Relaxed structures: Fm-3m RbF(100) on Fm-3m CsF(100)

9 cells of RbF(100) on 8 of CsF(100), with [01-1] along [001]; the film is strained by +0.4% and +0.4% in the plane and +0.1% along its normal. The learned potential PET-MAD placed the film on the substrate, for up to three pairs of terminations. DFT then relaxed up to 6 Å on each side of the interface, with the rest of the substrate held and the rest of the film rigid, and the same atoms of each slab alone.

The interface (56 Cs, 119 F and 63 Rb atoms), relaxed in r2SCAN+rVV10:
238
Lattice="8.4155 8.4155 0 -8.4155 8.4155 0 0 0 51.2" pbc="T T F"
Cs -0.002 0.002 6.629
Cs -4.21 4.209 6.629
Cs -0.002 4.209 6.629
Cs 4.205 4.209 6.629
Cs -4.21 8.417 6.629
Cs -0.002 8.417 6.629
Cs 4.205 8.417 6.629
Cs -0.002 12.625 6.629
F 2.099 2.104 6.74
F -2.109 6.312 6.74
F 2.099 6.312 6.74
F 6.307 6.312 6.74
F -2.109 10.52 6.74
F 2.099 10.52 6.74
F 6.307 10.52 6.74
F 2.099 14.728 6.74
F -0.001 0.008 9.573
Cs -2.097 2.112 9.643
Cs 2.111 2.112 9.643
F -4.209 4.216 9.573
F -0.001 4.216 9.573
F 4.207 4.216 9.573
Cs -6.305 6.32 9.643
Cs -2.097 6.32 9.643
Cs 2.111 6.32 9.643
Cs 6.319 6.32 9.643
F -4.209 8.424 9.573
F -0.001 8.424 9.573
F 4.207 8.424 9.573
Cs -2.097 10.527 9.643
Cs 2.111 10.527 9.643
F -0.001 12.632 9.573
Cs 0 0 12.632
F -2.104 2.104 12.632
F 2.104 2.104 12.632
Cs -4.208 4.208 12.632
Cs 0 4.208 12.632
Cs 4.208 4.208 12.632
F -6.312 6.312 12.632
F -2.104 6.312 12.632
F 2.104 6.312 12.632
F 6.312 6.312 12.632
Cs -4.208 8.415 12.632
Cs 0 8.415 12.632
Cs 4.208 8.415 12.632
F -2.104 10.519 12.632
F 2.104 10.519 12.632
Cs 0 12.623 12.632
F 0 0 15.607
Cs -2.104 2.104 15.607
Cs 2.104 2.104 15.607
F -4.208 4.208 15.607
F 0 4.208 15.607
F 4.208 4.208 15.607
Cs -6.312 6.312 15.607
Cs -2.104 6.312 15.607
Cs 2.104 6.312 15.607
Cs 6.312 6.312 15.607
F -4.208 8.415 15.607
F 0 8.415 15.607
F 4.208 8.415 15.607
Cs -2.104 10.519 15.607
Cs 2.104 10.519 15.607
F 0 12.623 15.607
Cs 0 0 18.582
F -2.104 2.104 18.582
F 2.104 2.104 18.582
Cs -4.208 4.208 18.582
Cs 0 4.208 18.582
Cs 4.208 4.208 18.582
F -6.312 6.312 18.582
F -2.104 6.312 18.582
F 2.104 6.312 18.582
F 6.312 6.312 18.582
Cs -4.208 8.415 18.582
Cs 0 8.415 18.582
Cs 4.208 8.415 18.582
F -2.104 10.519 18.582
F 2.104 10.519 18.582
Cs 0 12.623 18.582
Cs -2.118 2.119 21.579
Cs 2.083 2.101 21.551
F -4.208 4.222 21.591
F 0.038 4.216 21.62
Cs -2.106 6.284 21.58
Cs 2.099 6.345 21.577
Cs 6.324 6.35 21.579
F -8.394 8.419 21.619
F -4.204 8.444 21.605
F -0.018 8.416 21.619
F 4.21 8.399 21.607
Cs -2.078 10.516 21.55
Cs 2.122 10.531 21.58
F -4.202 12.62 21.594
F -0.034 12.633 21.619
Cs 2.111 14.703 21.575
F 6.296 10.523 24.448
Cs -4.208 12.601 24.438
F -2.116 6.275 24.515
Cs -4.213 8.46 24.49
F 2.113 10.523 24.451
F 2.109 14.693 24.511
F 2.09 2.104 24.611
Cs -4.212 4.214 24.635
Cs 0.055 4.211 24.571
F 2.085 6.352 24.584
F 6.324 6.357 24.591
Cs -8.377 8.417 24.56
Cs -0.044 8.415 24.556
Cs 4.202 8.381 24.604
F -2.097 10.516 24.613
Cs -0.061 12.628 24.565
Rb 1.422 1.855 27.624
Rb -1.468 10.272 27.616
Rb 1.427 7.389 27.719
Rb 6.937 7.388 27.706
F -1.405 1.826 27.849
F -4.232 4.63 27.783
F 1.341 4.617 27.78
Rb -1.472 4.683 27.798
F -7.072 7.484 27.808
F -1.394 7.485 27.813
F 4.183 7.479 27.771
F -4.23 10.236 27.793
F 1.354 10.242 27.848
Rb 4.181 10.275 27.782
F -1.394 13.034 27.781
Rb 1.422 13.098 27.806
Rb 4.18 4.667 27.922
Rb -4.232 7.41 27.876
Rb -1.404 1.829 30.545
F 1.397 1.853 30.541
F 1.397 7.426 30.541
F 6.965 7.427 30.538
Rb 1.347 10.244 30.546
F -1.451 10.27 30.541
F 4.179 10.266 30.549
Rb -4.235 4.633 30.59
Rb 1.352 4.63 30.556
F -1.446 4.665 30.555
F 4.181 4.662 30.591
F -4.236 7.435 30.576
Rb -7.07 7.486 30.551
Rb -1.401 7.486 30.553
Rb 4.182 7.481 30.57
Rb -4.234 10.249 30.556
Rb -1.406 13.047 30.555
F 1.393 13.08 30.558
F -1.429 1.841 33.35
Rb 1.377 1.841 33.35
F -4.234 4.646 33.35
Rb -1.428 4.646 33.35
F 1.377 4.646 33.35
Rb 4.182 4.646 33.35
F -7.039 7.451 33.35
Rb -4.234 7.451 33.35
F -1.429 7.451 33.35
Rb 1.377 7.451 33.35
F 4.182 7.451 33.35
Rb 6.987 7.451 33.35
F -4.234 10.257 33.35
Rb -1.428 10.257 33.35
F 1.377 10.257 33.35
Rb 4.182 10.257 33.35
F -1.428 13.062 33.35
Rb 1.377 13.062 33.35
Rb -1.429 1.841 36.147
F 1.377 1.841 36.147
Rb -4.234 4.646 36.147
F -1.428 4.646 36.147
Rb 1.377 4.646 36.147
F 4.182 4.646 36.147
Rb -7.039 7.451 36.147
F -4.234 7.451 36.147
Rb -1.429 7.451 36.147
F 1.377 7.451 36.147
Rb 4.182 7.451 36.147
F 6.987 7.451 36.147
Rb -4.234 10.257 36.147
F -1.428 10.257 36.147
Rb 1.377 10.257 36.147
F 4.182 10.257 36.147
Rb -1.428 13.062 36.147
F 1.377 13.062 36.147
F -1.429 1.841 38.943
Rb 1.377 1.841 38.943
F -4.234 4.646 38.943
Rb -1.428 4.646 38.943
F 1.377 4.646 38.943
Rb 4.182 4.646 38.943
F -7.039 7.451 38.943
Rb -4.234 7.451 38.943
F -1.429 7.451 38.943
Rb 1.377 7.451 38.943
F 4.182 7.451 38.943
Rb 6.987 7.451 38.943
F -4.234 10.257 38.943
Rb -1.428 10.257 38.943
F 1.377 10.257 38.943
Rb 4.182 10.257 38.943
F -1.428 13.062 38.943
Rb 1.377 13.062 38.943
Rb -1.419 1.849 41.737
Rb -4.224 4.655 41.737
Rb 1.386 4.655 41.737
Rb -7.029 7.46 41.737
Rb -1.419 7.46 41.737
Rb 4.191 7.46 41.737
Rb -4.224 10.265 41.737
Rb 1.386 10.265 41.737
Rb -1.419 13.07 41.737
F 1.375 1.844 41.767
F -1.43 4.649 41.767
F 4.18 4.649 41.767
F -4.235 7.454 41.767
F 1.375 7.454 41.767
F 6.985 7.454 41.767
F -1.43 10.259 41.767
F 4.18 10.259 41.767
F 1.375 13.065 41.767
F -1.43 1.839 44.487
Rb 1.376 1.841 44.54
F -4.235 4.644 44.487
Rb -1.429 4.646 44.54
F 1.375 4.644 44.487
Rb 4.181 4.646 44.54
F -7.041 7.45 44.487
F -1.43 7.45 44.487
F 4.18 7.45 44.487
Rb -4.235 7.452 44.54
Rb 1.376 7.452 44.54
Rb 6.986 7.452 44.54
F -4.236 10.255 44.487
Rb -1.429 10.257 44.54
F 1.375 10.255 44.487
Rb 4.181 10.257 44.54
F -1.43 13.06 44.487
Rb 1.376 13.062 44.54

The strained slab of Fm-3m RbF(100) alone (63 F and 63 Rb atoms), relaxed in r2SCAN+rVV10:
126
Lattice="8.4155 8.4155 0 -8.4155 8.4155 0 0 0 30.24" pbc="T T F"
Rb 1.377 1.842 6.725
Rb -1.428 4.647 6.725
Rb 4.182 4.647 6.725
Rb -4.234 7.452 6.725
Rb 1.377 7.452 6.725
Rb 6.987 7.452 6.725
Rb -1.428 10.258 6.725
Rb 4.182 10.258 6.725
Rb 1.377 13.063 6.725
F -1.429 1.842 6.779
F -4.234 4.647 6.779
F 1.376 4.647 6.779
F -7.04 7.452 6.779
F -1.429 7.452 6.779
F 4.181 7.452 6.779
F -4.234 10.257 6.779
F 1.376 10.257 6.779
F -1.429 13.062 6.779
Rb -1.427 1.842 9.534
F 1.376 1.842 9.504
Rb -4.233 4.647 9.534
F -1.429 4.647 9.504
Rb 1.378 4.647 9.534
F 4.181 4.647 9.504
Rb -7.038 7.452 9.534
F -4.234 7.453 9.504
Rb -1.427 7.452 9.534
F 1.376 7.453 9.504
Rb 4.183 7.452 9.534
F 6.986 7.453 9.504
Rb -4.233 10.257 9.534
F -1.429 10.258 9.504
Rb 1.378 10.257 9.534
F 4.181 10.258 9.504
Rb -1.427 13.062 9.534
F 1.376 13.063 9.504
F -1.427 1.841 12.325
Rb 1.379 1.841 12.325
F -4.232 4.646 12.325
Rb -1.427 4.646 12.325
F 1.379 4.646 12.325
Rb 4.184 4.646 12.325
F -7.037 7.452 12.325
Rb -4.232 7.452 12.325
F -1.427 7.452 12.325
Rb 1.379 7.452 12.325
F 4.184 7.452 12.325
Rb 6.989 7.452 12.325
F -4.232 10.257 12.325
Rb -1.427 10.257 12.325
F 1.379 10.257 12.325
Rb 4.184 10.257 12.325
F -1.427 13.062 12.325
Rb 1.379 13.062 12.325
Rb -1.427 1.841 15.122
F 1.379 1.841 15.122
Rb -4.232 4.646 15.122
F -1.427 4.646 15.122
Rb 1.379 4.646 15.122
F 4.184 4.646 15.122
Rb -7.037 7.452 15.122
F -4.232 7.452 15.122
Rb -1.427 7.452 15.122
F 1.379 7.452 15.122
Rb 4.184 7.452 15.122
F 6.989 7.452 15.122
Rb -4.232 10.257 15.122
F -1.427 10.257 15.122
Rb 1.379 10.257 15.122
F 4.184 10.257 15.122
Rb -1.427 13.062 15.122
F 1.379 13.062 15.122
F -1.427 1.841 17.918
Rb 1.379 1.841 17.918
F -4.232 4.646 17.918
Rb -1.427 4.646 17.918
F 1.379 4.646 17.918
Rb 4.184 4.646 17.918
F -7.037 7.452 17.918
Rb -4.232 7.452 17.918
F -1.427 7.452 17.918
Rb 1.379 7.452 17.918
F 4.184 7.452 17.918
Rb 6.989 7.452 17.918
F -4.232 10.257 17.918
Rb -1.427 10.257 17.918
F 1.379 10.257 17.918
Rb 4.184 10.257 17.918
F -1.427 13.062 17.918
Rb 1.379 13.062 17.918
Rb -1.417 1.85 20.712
F 1.377 1.844 20.742
F -1.428 4.649 20.742
F 4.182 4.649 20.742
Rb -4.222 4.655 20.712
Rb 1.388 4.655 20.712
Rb -7.027 7.46 20.712
F -4.233 7.454 20.742
Rb -1.417 7.46 20.712
F 1.377 7.454 20.742
Rb 4.193 7.46 20.712
F 6.987 7.454 20.742
Rb -4.222 10.265 20.712
F -1.428 10.26 20.742
Rb 1.388 10.265 20.712
F 4.182 10.26 20.742
Rb -1.417 13.07 20.712
F 1.377 13.065 20.742
F -1.428 1.839 23.462
Rb 1.378 1.841 23.515
F -4.234 4.645 23.462
Rb -1.427 4.646 23.515
F 1.377 4.645 23.462
Rb 4.183 4.646 23.515
F -7.039 7.45 23.462
F -1.428 7.45 23.462
F 4.182 7.45 23.462
Rb -4.233 7.452 23.515
Rb 1.378 7.452 23.515
Rb 6.988 7.452 23.515
F -4.234 10.255 23.462
Rb -1.427 10.257 23.515
F 1.377 10.255 23.462
Rb 4.183 10.257 23.515
F -1.428 13.06 23.462
Rb 1.378 13.062 23.515
